Relaxed structures: F-43m GaSb(110) on Fm-3m LiI(100)

2 cells of GaSb(110) on 3 of LiI(100), with [1-10] along [011]; the film is strained by +3.6% and −2.3% in the plane and −0.9% along its normal. The learned potential PET-MAD placed the film on the substrate, for up to three pairs of terminations. DFT then relaxed up to 6 Å on each side of the interface, with the rest of the substrate held and the rest of the film rigid, and the same atoms of each slab alone.

The interface (22 Ga, 21 I, 21 Li and 22 Sb atoms), relaxed in r2SCAN+rVV10:
86
Lattice="4.2215 0 0 0 12.6645 0 0 0 56" pbc="T T F"
I 2.116 2.107 6.644
I 2.116 6.328 6.644
I 2.116 10.55 6.644
Li 0.005 0.001 6.91
Li 0.005 4.223 6.91
Li 0.005 8.444 6.91
Li 2.124 2.118 9.573
Li 2.124 6.339 9.573
Li 2.124 10.561 9.573
I 0.003 4.219 9.704
I 0.003 8.441 9.704
I 0.003 12.662 9.704
Li 0 0 12.623
I 2.111 2.111 12.623
Li 0 4.221 12.623
I 2.111 6.332 12.623
Li 0 8.443 12.623
I 2.111 10.554 12.623
I 0 0 15.608
Li 2.111 2.111 15.608
I 0 4.221 15.608
Li 2.111 6.332 15.608
I 0 8.443 15.608
Li 2.111 10.554 15.608
Li 0 0 18.593
I 2.111 2.111 18.593
Li 0 4.221 18.593
I 2.111 6.332 18.593
Li 0 8.443 18.593
I 2.111 10.554 18.593
I 4.22 0.041 21.428
Li 2.112 6.372 21.469
Li 2.119 10.485 21.501
Li 2.11 2.094 21.648
I 0.001 8.364 21.602
I 4.22 4.293 21.762
Li 4.219 12.596 24.217
I 2.109 10.63 24.286
I 2.107 1.946 24.569
Li 4.215 3.839 24.681
Li 0 8.675 25.03
I 2.111 6.639 25.322
Sb 4.219 3.971 27.565
Sb 4.218 10.198 27.591
Ga 2.108 5.455 27.96
Ga 2.107 11.562 28.262
Ga 4.218 2.544 29.774
Sb 2.107 0.944 29.879
Sb 2.108 7.267 29.877
Ga 4.218 8.844 29.883
Sb 4.218 4.056 31.978
Ga 2.107 5.657 31.998
Sb 4.218 10.411 32.015
Ga 2.107 12.001 32.016
Sb 2.107 0.909 34.143
Ga 4.219 2.503 34.143
Sb 2.107 7.241 34.143
Ga 4.219 8.835 34.143
Sb 4.218 4.075 36.285
Ga 2.108 5.669 36.285
Sb 4.218 10.407 36.285
Ga 2.108 12.002 36.285
Sb 2.107 0.909 38.426
Ga 4.219 2.503 38.426
Sb 2.107 7.241 38.426
Ga 4.219 8.835 38.426
Sb 4.218 4.075 40.568
Ga 2.108 5.669 40.568
Sb 4.218 10.407 40.568
Ga 2.108 12.002 40.568
Sb 2.107 0.909 42.709
Ga 4.219 2.503 42.709
Sb 2.107 7.241 42.709
Ga 4.219 8.835 42.709
Ga 2.111 5.656 44.837
Ga 2.111 11.988 44.837
Sb 4.221 4.052 44.866
Sb 4.221 10.384 44.866
Sb 2.108 0.931 46.961
Sb 2.108 7.263 46.961
Ga 0.001 2.536 47.081
Ga 0.001 8.868 47.081
Ga 2.104 5.216 48.592
Ga 2.104 11.548 48.592
Sb 4.215 3.893 49.382
Sb 4.215 10.225 49.382

The strained slab of F-43m GaSb(110) alone (22 Ga and 22 Sb atoms), relaxed in r2SCAN+rVV10:
44
Lattice="4.2215 0 0 0 12.6645 0 0 0 35.84" pbc="T T F"
Sb 4.213 3.883 6.965
Sb 4.213 10.215 6.965
Ga 2.102 5.205 7.75
Ga 2.102 11.537 7.751
Ga 4.215 2.528 9.271
Ga 4.215 8.86 9.271
Sb 2.104 0.927 9.377
Sb 2.104 7.259 9.376
Sb 4.214 4.046 11.476
Ga 2.103 5.648 11.509
Sb 4.214 10.378 11.475
Ga 2.103 11.979 11.509
Sb 2.103 0.897 13.637
Ga 4.215 2.492 13.637
Sb 2.103 7.229 13.637
Ga 4.215 8.824 13.637
Sb 4.214 4.063 15.778
Ga 2.104 5.658 15.778
Sb 4.214 10.396 15.778
Ga 2.104 11.99 15.778
Sb 2.103 0.897 17.92
Ga 4.215 2.492 17.92
Sb 2.103 7.229 17.92
Ga 4.215 8.824 17.92
Sb 4.214 4.063 20.061
Ga 2.104 5.658 20.061
Sb 4.214 10.396 20.061
Ga 2.104 11.99 20.061
Sb 2.103 0.897 22.203
Ga 4.215 2.492 22.203
Sb 2.103 7.229 22.203
Ga 4.215 8.824 22.203
Ga 2.106 5.644 24.331
Ga 2.106 11.977 24.331
Sb 4.216 4.041 24.359
Sb 4.216 10.373 24.359
Sb 2.104 0.919 26.454
Sb 2.104 7.252 26.454
Ga 4.218 2.524 26.574
Ga 4.218 8.857 26.574
Ga 2.1 5.204 28.085
Ga 2.1 11.536 28.085
Sb 4.211 3.881 28.875
Sb 4.211 10.214 28.875
